Relaxed surfaces of CdZn2Ni3Al12 (I41/amd)

Miller indices refer to the conventional cell with roughly a = 5.9 Å, c = 34.8 Å. A slab's termination, or an adsorbate's site, needn't be the most stable one. Unless it was free, the lattice is the bulk crystal's, which may come from another functional.

A (116) slab (96 Al, 8 Cd, 24 Ni and 16 Zn atoms), relaxed in r2SCAN:
144
Lattice="8.3336 0 0 0 21.1954 0 0 0 26.3311" pbc="T T F"
Al 2.739 1.691 7.278
Al 5.477 5.437 7.309
Al 5.595 12.289 7.278
Al 2.856 16.035 7.309
Cd 5.133 2.802 7.416
Cd 3.201 13.399 7.416
Al 7.494 1.516 7.454
Al 2.981 8.758 7.478
Al 0.84 12.114 7.454
Al 5.353 19.355 7.478
Al 0.937 5.111 7.612
Al 7.436 8.627 7.562
Al 7.396 15.708 7.612
Al 0.897 19.224 7.562
Zn 5.196 9.878 7.92
Zn 3.138 20.476 7.92
Zn 3.191 6.302 7.971
Zn 5.143 16.9 7.971
Ni 1.038 9.866 8.249
Ni 7.296 20.464 8.249
Ni 0.975 2.818 8.256
Ni 7.355 6.367 8.293
Ni 7.359 13.416 8.256
Ni 0.979 16.965 8.293
Al 1.013 0.427 8.887
Al 7.285 3.986 8.905
Al 1.06 7.51 8.943
Al 7.321 11.025 8.887
Al 1.049 14.584 8.905
Al 7.273 18.108 8.943
Al 5.267 0.429 8.975
Al 3.04 3.936 9.005
Al 5.298 7.499 9.035
Al 3.067 11.027 8.975
Al 5.294 14.534 9.005
Al 3.035 18.097 9.035
Al 5.154 2.794 10.554
Al 1.123 2.931 10.591
Al 3.229 6.287 10.644
Al 7.247 6.355 10.645
Al 5.115 9.807 10.561
Al 1.209 9.855 10.593
Al 3.18 13.391 10.554
Al 7.21 13.529 10.591
Al 5.105 16.884 10.644
Al 1.087 16.952 10.645
Al 3.219 20.405 10.561
Al 7.125 20.453 10.593
Ni 5.18 0.455 11.412
Ni 3.154 11.053 11.412
Zn 7.278 3.936 11.521
Ni 3.153 3.988 11.464
Ni 5.248 7.487 11.487
Zn 1.056 14.534 11.521
Ni 5.181 14.586 11.464
Ni 3.085 18.085 11.487
Cd 1.043 0.425 11.596
Zn 1.102 7.461 11.572
Cd 7.29 11.023 11.596
Zn 7.231 18.059 11.572
Al 3.273 8.722 12.091
Al 5.061 19.32 12.091
Al 3.326 1.717 12.196
Al 5.125 5.149 12.228
Al 5.008 12.314 12.196
Al 3.209 15.747 12.228
Al 7.09 1.559 12.388
Al 1.13 5.023 12.393
Al 7.26 8.487 12.446
Al 1.244 12.157 12.388
Al 7.203 15.621 12.393
Al 1.074 19.085 12.446
Al 5.241 0.421 13.885
Al 3.037 3.885 13.938
Al 5.411 7.349 13.943
Al 3.093 11.018 13.885
Al 5.297 14.482 13.938
Al 2.923 17.947 13.943
Al 7.375 3.759 14.103
Al 0.841 7.191 14.135
Al 0.958 14.356 14.103
Al 7.492 17.789 14.135
Al 0.894 0.186 14.24
Al 7.44 10.784 14.24
Cd 3.123 8.483 14.735
Cd 5.21 19.08 14.735
Zn 3.064 1.447 14.759
Ni 7.252 1.421 14.845
Zn 5.223 4.972 14.811
Ni 1.081 12.018 14.845
Zn 5.269 12.044 14.759
Zn 3.111 15.569 14.811
Ni 1.014 4.92 14.867
Ni 7.321 8.453 14.919
Ni 7.32 15.517 14.867
Ni 1.013 19.051 14.919
Al 0.938 2.621 15.687
Al 5.253 2.553 15.686
Al 3.043 5.977 15.74
Al 5.376 9.651 15.738
Al 3.08 13.151 15.686
Al 7.396 13.219 15.687
Al 5.29 16.574 15.74
Al 2.958 20.249 15.738
Al 7.347 6.115 15.777
Al 0.948 9.699 15.77
Al 0.987 16.712 15.777
Al 7.386 20.297 15.77
Al 7.202 1.409 17.296
Al 1.127 4.972 17.326
Al 1.131 12.006 17.296
Al 7.207 15.57 17.326
Al 3.107 1.398 17.388
Al 5.216 4.922 17.426
Al 3.154 8.481 17.444
Al 7.233 8.479 17.356
Al 5.227 11.996 17.388
Al 3.118 15.519 17.426
Al 1.1 19.077 17.356
Al 5.18 19.079 17.444
Ni 5.146 2.541 18.038
Ni 3.188 13.139 18.038
Ni 3.192 6.09 18.075
Ni 5.204 9.64 18.082
Ni 5.142 16.688 18.075
Ni 3.129 20.238 18.082
Zn 0.976 2.606 18.36
Zn 1.029 9.628 18.411
Zn 7.357 13.204 18.36
Zn 7.305 20.225 18.411
Al 3.229 3.798 18.719
Al 5.104 14.395 18.719
Al 5.064 0.281 18.769
Al 3.269 10.879 18.769
Al 1.186 0.15 18.853
Cd 7.368 6.106 18.915
Al 5.007 7.392 18.877
Al 7.148 10.748 18.853
Cd 0.966 16.704 18.915
Al 3.327 17.99 18.877
Al 7.023 3.471 19.022
Al 1.31 14.068 19.022
Al 1.428 7.217 19.053
Al 6.906 17.814 19.053

A (112) slab (72 Al, 6 Cd, 18 Ni and 12 Zn atoms), relaxed in r2SCAN:
108
Lattice="8.3336 0 0 0 17.6167 0 0 0 26.1042" pbc="T T F"
Al 5.371 7.719 7.772
Al 7.13 16.527 7.772
Al 5.243 5.094 7.919
Al 7.257 13.903 7.919
Zn 4.938 0.056 8.058
Ni 3.366 6.511 8.066
Zn 7.562 8.864 8.058
Ni 0.801 15.319 8.066
Al 1.231 0.069 8.195
Al 2.936 8.877 8.195
Cd 1.015 3.088 8.295
Cd 3.151 11.896 8.295
Al 1.054 6.433 8.455
Al 3.113 15.242 8.455
Al 7.126 1.603 8.635
Al 5.375 10.411 8.635
Al 3.237 1.782 8.773
Al 0.93 10.591 8.773
Ni 5.255 3.009 9.044
Ni 7.246 11.817 9.044
Al 3.189 4.415 9.364
Al 7.299 4.357 9.419
Al 0.978 13.224 9.364
Al 5.202 13.166 9.419
Al 7.266 7.02 10.056
Ni 1.053 8.474 10.078
Al 5.235 15.828 10.056
Ni 3.114 17.283 10.078
Al 3.11 7.097 10.311
Al 1.056 15.906 10.311
Zn 5.207 8.5 10.371
Zn 7.293 17.308 10.371
Al 5.116 1.104 10.584
Al 7.385 9.913 10.584
Al 1.086 1.141 10.773
Al 3.081 9.949 10.773
Al 5.321 3.929 11.231
Al 7.179 12.737 11.231
Al 1.011 3.809 11.408
Al 3.156 12.617 11.408
Ni 7.32 5.224 11.698
Ni 5.18 14.033 11.698
Zn 3.123 5.142 11.843
Zn 1.043 13.951 11.843
Al 0.933 6.628 11.884
Al 3.234 15.437 11.884
Al 5.28 6.561 12.146
Al 7.221 15.369 12.146
Al 2.984 0.529 12.495
Al 1.182 9.338 12.495
Al 7.467 0.493 12.829
Al 5.033 9.301 12.829
Ni 1.076 1.94 13.052
Cd 5.208 1.94 13.052
Ni 3.091 10.749 13.052
Cd 7.293 10.749 13.052
Al 7.467 3.388 13.275
Al 5.033 12.196 13.275
Al 2.984 3.351 13.609
Al 1.182 12.159 13.609
Al 7.221 6.128 13.958
Al 5.28 14.936 13.958
Al 3.234 6.06 14.22
Al 0.933 14.869 14.22
Zn 1.043 7.547 14.261
Zn 3.123 16.355 14.261
Ni 5.18 7.465 14.406
Ni 7.32 16.273 14.406
Al 1.011 0.072 14.696
Al 3.156 8.88 14.696
Al 7.179 8.76 14.873
Al 5.321 17.569 14.873
Al 1.086 2.74 15.331
Al 3.081 11.548 15.331
Al 5.116 2.776 15.52
Al 7.385 11.584 15.52
Zn 7.293 4.189 15.734
Zn 5.207 12.997 15.734
Al 1.056 5.592 15.793
Al 3.11 14.4 15.793
Ni 3.114 4.215 16.026
Al 5.235 5.669 16.048
Ni 1.053 13.023 16.026
Al 7.266 14.477 16.048
Al 0.978 8.274 16.74
Al 5.202 8.331 16.685
Al 3.189 17.082 16.74
Al 7.299 17.14 16.685
Ni 5.255 0.872 17.06
Ni 7.246 9.68 17.06
Al 3.237 2.098 17.331
Al 0.93 10.907 17.331
Al 7.126 2.278 17.469
Al 5.375 11.086 17.469
Al 3.113 6.256 17.649
Al 1.054 15.064 17.649
Cd 1.015 0.793 17.81
Cd 3.151 9.601 17.81
Al 1.231 3.812 17.91
Al 2.936 12.62 17.91
Zn 4.938 3.825 18.047
Ni 0.801 6.178 18.038
Zn 7.562 12.633 18.047
Ni 3.366 14.986 18.038
Al 7.257 7.594 18.185
Al 5.243 16.403 18.185
Al 7.13 4.97 18.332
Al 5.371 13.778 18.332

A (114) slab (72 Al, 6 Cd, 18 Ni and 12 Zn atoms), relaxed in r2SCAN:
108
Lattice="8.3336 0 0 4.1668 19.0377 0 0 0 26.456" pbc="T T F"
Al 7.285 10.781 7.638
Al 9.769 7.051 7.847
Cd 7.37 8.116 7.826
Al 3.207 10.6 7.765
Zn 9.436 12.115 7.953
Al 4.994 6.918 8.084
Ni 5.234 11.754 8.178
Al 3.429 13.244 8.458
Ni 3.154 8.386 8.636
Al 7.123 3.66 8.736
Al 7.067 13.21 8.651
Al 3.213 3.516 8.899
Zn 9.325 4.842 9.049
Al 5.23 9.546 9.104
Al 9.417 9.621 9.193
Al 1.229 0.302 9.261
Ni 5.174 4.864 9.31
Al 10.898 15.57 9.47
Al 5.078 0.104 9.563
Zn 7.325 1.331 9.695
Al 3.138 6.142 9.676
Al 7.568 15.561 9.712
Cd 5.077 16.645 9.671
Al 7.201 6.139 9.879
Ni 3.131 1.411 10.006
Al 5.192 2.673 10.417
Al 5.264 12.215 10.452
Al 9.265 12.156 10.545
Ni 9.316 16.954 10.463
Al 1.09 2.672 10.557
Al 3.004 8.841 10.933
Al 7.25 18.135 10.921
Al 7.343 8.682 11.012
Al 11.4 18.116 10.992
Zn 3.099 13.507 11.058
Ni 7.284 13.464 11.072
Al 5.38 5.238 11.623
Al 9.269 14.78 11.553
Al 9.154 5.142 11.705
Zn 5.201 9.972 11.671
Ni 9.333 10.021 11.665
Al 5.3 14.711 11.73
Al 7.337 11.294 12.241
Al 7.374 1.738 12.326
Al 3.037 1.835 12.319
Cd 3.076 6.51 12.3
Ni 7.284 6.539 12.319
Al 3.043 11.23 12.363
Al 9.174 7.922 12.836
Al 9.462 17.454 12.761
Al 5.139 17.265 12.858
Ni 0.995 3.07 13.023
Zn 5.243 3.075 12.991
Al 5.352 7.809 13.003
Ni 11.506 18.59 13.433
Al 7.148 13.851 13.453
Zn 7.258 18.585 13.465
Al 7.362 4.394 13.598
Al 3.326 13.738 13.62
Al 3.038 4.205 13.695
Al 5.297 0.786 14.137
Al 0.959 0.883 14.13
Al 9.457 10.429 14.093
Ni 5.216 15.121 14.137
Al 5.163 10.366 14.215
Cd 9.424 15.15 14.156
Al 7.2 6.949 14.726
Ni 3.168 11.639 14.791
Zn 7.299 11.688 14.785
Al 7.12 16.422 14.833
Al 11.68 16.518 14.751
Al 3.231 6.88 14.903
Ni 5.216 8.195 15.384
Zn 9.401 8.152 15.398
Al 5.157 12.977 15.444
Al 1.1 3.544 15.464
Al 5.25 3.524 15.535
Al 9.496 12.818 15.523
Al 3.235 9.504 15.911
Al 11.41 18.988 15.899
Ni 3.185 4.706 15.993
Al 7.237 9.444 16.004
Al 7.309 18.986 16.039
Ni 5.202 1.211 16.451
Al 5.299 15.52 16.577
Al 4.933 6.099 16.744
Zn 1.009 1.291 16.761
Cd 7.423 5.015 16.785
Al 9.362 15.518 16.78
Al 3.255 2.518 16.893
Al 1.602 6.089 16.986
Ni 7.327 16.796 17.146
Al 7.105 2.319 17.195
Al 3.084 12.038 17.263
Al 7.271 12.113 17.352
Zn 11.509 16.817 17.407
Al 9.287 18.144 17.557
Al 5.378 17.999 17.72
Al 5.433 8.45 17.805
Ni 9.346 13.273 17.82
Al 9.071 8.415 17.998
Ni 7.267 9.905 18.278
Al 7.506 14.742 18.372
Zn 3.064 9.544 18.503
Cd 5.131 13.544 18.63
Al 11.065 14.608 18.609
Al 9.294 11.059 18.691
Al 5.215 10.878 18.818

A (103) slab (48 Al, 4 Cd, 12 Ni and 8 Zn atoms), relaxed in r2SCAN:
72
Lattice="5.8928 0 0 -2.9464 19.2643 0 0 0 24.8517" pbc="T T F"
Al -0.049 17.001 7.368
Al 2.815 17.132 7.438
Zn 1.452 15.052 7.783
Zn 1.548 2.188 7.857
Cd -1.473 10.909 8.132
Al 1.783 4.693 8.415
Al -0.029 0.33 8.548
Al 3.074 0.253 8.483
Al -0.01 6.671 8.547
Al 3.238 6.931 8.691
Al 0.003 13.178 8.71
Al 2.894 13.158 8.706
Ni -1.48 17.686 9.102
Ni 4.303 4.85 9.161
Ni 1.427 11.278 9.263
Al 0.073 9.241 9.727
Al -0.103 2.89 9.78
Al 2.792 9.344 9.797
Al -0.175 15.688 9.783
Al 3.087 15.681 9.762
Al 3.104 2.82 9.881
Ni 1.492 7.352 10.306
Ni 4.442 0.957 10.452
Ni -1.492 13.776 10.562
Al 0.029 5.438 10.905
Al -0.034 18.408 10.92
Al 2.984 18.382 10.945
Al 2.878 5.447 10.985
Al 0.006 11.896 11.101
Al 2.907 11.896 11.09
Zn -1.466 9.876 11.7
Zn 1.455 3.46 11.81
Cd 1.452 16.328 11.791
Al 0.161 7.995 12.299
Al 2.817 7.994 12.311
Al -0.119 1.526 12.418
Al 3.066 1.516 12.433
Al 3.076 14.311 12.54
Al -0.161 14.311 12.552
Zn -1.455 18.845 13.041
Cd 4.441 5.978 13.06
Zn 1.466 12.429 13.152
Al -0.006 10.41 13.751
Al 2.986 10.41 13.762
Al 0.034 3.898 13.932
Al 2.909 3.924 13.906
Al -0.029 16.868 13.947
Al 3.015 16.859 13.867
Ni 1.492 8.53 14.29
Ni 4.397 2.084 14.4
Ni -1.492 14.954 14.546
Al 5.735 0.221 14.971
Al 3.05 0.152 15.071
Al 0.175 6.618 15.068
Al 2.806 6.625 15.09
Al 3.101 12.961 15.054
Al -0.073 13.065 15.125
Ni -1.427 11.028 15.589
Ni 1.59 17.456 15.69
Ni 1.48 4.619 15.75
Al -0.003 9.128 16.141
Al 2.999 9.148 16.146
Al 2.655 15.374 16.161
Al 2.976 2.712 16.303
Al 0.01 15.635 16.305
Al -0.127 2.788 16.369
Al -1.783 17.613 16.437
Cd 1.473 11.397 16.72
Zn 1.399 0.853 16.994
Zn 4.44 7.254 17.069
Al 3.078 5.174 17.414
Al 0.049 5.305 17.484

A (103) slab (96 Al, 8 Cd, 24 Ni and 16 Zn atoms), relaxed in r2SCAN:
144
Lattice="11.7855 0 0 -2.9464 19.2643 0 0 0 24.8517" pbc="T T F"
Al -0.172 16.885 7.237
Al 9.018 16.993 7.228
Al 2.799 4.222 7.535
Zn 1.521 2.068 7.672
Zn 1.473 15.085 7.723
Al 2.394 17.492 7.665
Al 6.459 17.536 7.666
Zn 7.408 15.135 7.765
Cd -1.461 11.006 8.045
Zn 7.348 2.858 8.08
Cd 4.408 10.916 8.213
Al 11.656 0.242 8.443
Al 0.571 5.518 8.396
Al 3.187 0.138 8.486
Al 8.104 5.367 8.548
Al 5.967 0.616 8.591
Al 8.748 0.614 8.597
Al 2.998 6.72 8.574
Al 5.737 6.745 8.708
Al 0.027 13.216 8.693
Al 2.907 13.204 8.686
Al 5.957 13.206 8.687
Al 8.823 13.211 8.683
Ni 4.407 17.84 8.955
Ni -1.421 17.692 9.134
Ni 4.362 4.856 9.235
Ni 7.375 11.306 9.206
Ni 10.315 4.836 9.277
Al 10.284 7.168 9.336
Ni 1.473 11.312 9.251
Al 5.626 15.741 9.55
Al 0.019 2.874 9.703
Al 2.708 9.232 9.676
Al 6.117 9.262 9.695
Al 8.8 9.376 9.739
Al 3.061 15.75 9.693
Al 9.105 15.709 9.695
Al 2.95 2.824 9.832
Al 0.036 9.387 9.751
Al -0.074 15.732 9.793
Al 9.114 2.944 9.999
Al 5.606 2.959 9.976
Ni 1.231 7.299 10.173
Ni 7.575 7.284 10.213
Ni 4.394 0.977 10.44
Ni 10.34 0.982 10.414
Ni 4.411 13.829 10.532
Ni -1.448 13.795 10.56
Al 2.746 5.445 10.884
Al 2.971 18.415 10.857
Al 5.852 18.422 10.865
Al 8.881 18.418 10.902
Al 6.041 5.439 10.961
Al 5.881 11.876 11.03
Al 8.826 11.908 11.04
Al -0.019 18.395 10.972
Al -0.001 5.383 11.094
Al 0.053 11.942 11.103
Al 2.93 11.93 11.088
Al 8.847 5.422 11.157
Zn 4.389 9.815 11.591
Cd 7.315 16.276 11.55
Zn 7.379 3.412 11.8
Zn -1.458 9.972 11.753
Cd 1.541 16.311 11.847
Zn 1.469 3.463 11.857
Al 2.703 7.972 12.191
Al 6.096 7.967 12.213
Al 0.083 8.027 12.291
Al 8.759 8.028 12.311
Al 5.774 1.491 12.404
Al 8.971 1.479 12.433
Al -0.134 1.569 12.373
Al 3.063 1.557 12.403
Al 5.808 14.286 12.516
Al 8.918 14.284 12.495
Al -0.205 14.345 12.593
Al 3.187 14.34 12.615
Zn 4.421 18.85 12.949
Cd 4.349 6.002 12.96
Zn -1.489 18.9 13.007
Zn 7.349 12.341 13.053
Zn 1.501 12.498 13.216
Cd 10.361 6.037 13.256
Al 8.83 16.89 13.65
Al 2.961 10.383 13.719
Al 5.837 10.371 13.703
Al 5.892 16.93 13.713
Al 5.91 3.918 13.834
Al 0.009 10.436 13.776
Al 8.851 10.405 13.766
Al -0.15 16.874 13.846
Al 0.039 3.891 13.942
Al 2.919 3.898 13.95
Al 8.795 3.895 13.904
Al 3.145 16.868 13.922
Ni 7.339 8.518 14.247
Ni 1.48 8.484 14.275
Ni 4.443 2.071 14.367
Ni 10.282 2.066 14.392
Ni -1.684 15.028 14.594
Ni 4.659 15.014 14.633
Al 3.231 0.089 14.83
Al 11.509 0.105 14.808
Al 5.887 0.225 14.974
Al 5.964 6.581 15.013
Al 8.818 0.174 15.103
Al 2.83 6.563 15.114
Al 8.571 6.604 15.111
Al 5.855 12.926 15.056
Al 8.876 12.937 15.068
Al -0.227 13.051 15.112
Al 3.183 13.081 15.131
Al 0.264 6.572 15.256
Al 7.392 15.144 15.47
Ni 7.361 17.477 15.53
Ni -1.485 11.007 15.601
Ni 4.417 11.001 15.555
Ni 1.529 17.457 15.571
Ni 7.312 4.621 15.673
Ni 1.483 4.473 15.852
Al -0.067 9.107 16.119
Al 2.984 9.108 16.12
Al 5.863 9.097 16.114
Al 8.853 9.101 16.123
Al 0.154 15.568 16.099
Al 0.089 2.434 16.209
Al 2.87 2.432 16.216
Al 2.893 15.593 16.232
Al 5.65 2.91 16.321
Al -2.213 16.945 16.259
Al 8.967 2.806 16.363
Al 5.319 16.795 16.41
Cd 1.483 11.397 16.593
Zn 1.489 0.19 16.727
Cd 7.352 11.306 16.761
Zn 10.269 7.178 17.042
Zn 7.316 0.981 17.135
Al -0.568 4.777 17.14
Al 3.497 4.821 17.141
Zn 4.417 7.228 17.084
Al 3.092 18.09 17.272
Al 8.658 5.32 17.579
Al 6.063 5.428 17.57
